Relaxed crystal structures

CuCo2SiO5 (C2/m), relaxed in r2SCAN+U:
{"group": "C2/m", "cell": {"a": 9.465, "b": 6.199, "c": 8.129, "beta": 119.08}, "sites": [["Cu", "4e", 0.25, 0.25, 0], ["Co", "4i", 0.1118, 0, 0.2065], ["Co", "4h", 0, 0.2641, 0.5], ["Si", "4i", 0.2781, 0, 0.6577], ["O", "4i", 0.1124, 0, 0.4501], ["O", "4i", 0.1248, 0, 0.96], ["O", "4i", 0.4367, 0, 0.6301], ["O", "8j", 0.2573, 0.2193, 0.7561]]}
